Relaxed structures from a DFT study of gaseous Ta(OMe)4; name: tetramethoxotantalum

They can include metastable forms and fragments. An ion may have rearranged or come apart. Learned potentials proposed many of the starting structures.

The neutral form of Ta(OMe)4 (4 C, 12 H, 4 O and 1 Ta atoms, doublet), relaxed in ωB97X-D3(BJ):
21
pbc="F F F"
Ta -0.44 -0.157 0.238
C 1.354 -0.741 -2.254
O 0.739 -0.99 -1.02
H 0.672 -0.982 -3.088
H 2.256 -1.369 -2.356
H 1.654 0.319 -2.347
C -0.474 -2.976 1.647
O -0.941 -1.786 1.076
H 0.012 -2.782 2.62
H 0.257 -3.467 0.98
H -1.318 -3.666 1.813
C -2.711 1.97 0.067
O -2.059 0.808 0.504
H -3.536 2.215 0.756
H -2.009 2.823 0.037
H -3.135 1.827 -0.943
C 1.982 1.8 0.46
O 0.642 1.423 0.289
H 2.667 1.062 0.005
H 2.158 2.78 -0.016
H 2.23 1.889 1.532

The cation of Ta(OMe)4 (4 C, 12 H, 4 O and 1 Ta atoms, charge +1, singlet), relaxed in ωB97X-D3(BJ):
21
pbc="F F F"
Ta 0.002 -0.003 -0.004
C 1.274 -1.002 -2.827
O 0.722 -0.567 -1.59
H 0.573 -0.757 -3.637
H 1.433 -2.089 -2.785
H 2.232 -0.489 -2.991
C -0.395 -2.552 1.977
O -0.22 -1.438 1.11
H -1.46 -2.643 2.233
H 0.197 -2.393 2.889
H -0.055 -3.463 1.464
C -2.88 1.407 -0.545
O -1.622 0.784 -0.315
H -3.655 0.866 0.017
H -2.83 2.451 -0.204
H -3.105 1.374 -1.62
C 2.001 2.149 1.395
O 1.125 1.21 0.782
H 2.318 1.757 2.372
H 2.877 2.297 0.748
H 1.468 3.101 1.529

The anion of Ta(OMe)4 (4 C, 12 H, 4 O and 1 Ta atoms, charge -1, singlet), relaxed in ωB97X-D3(BJ):
21
pbc="F F F"
Ta -0.529 -0.16 0.302
C 1.918 -1.064 -1.511
O 0.992 -1.127 -0.487
H 1.811 -1.927 -2.201
H 2.957 -1.085 -1.117
H 1.812 -0.145 -2.121
C -0.76 -3.167 1.101
O -1.195 -1.858 0.97
H -0.566 -3.419 2.163
H 0.176 -3.34 0.534
H -1.526 -3.876 0.725
C -2.574 2.16 0.717
O -2.086 0.869 0.84
H -2.937 2.539 1.694
H -1.792 2.853 0.348
H -3.426 2.198 0.007
C 1.574 2.119 -0.397
O 0.339 1.526 -0.22
H 2.412 1.422 -0.192
H 1.698 2.493 -1.435
H 1.701 2.989 0.282
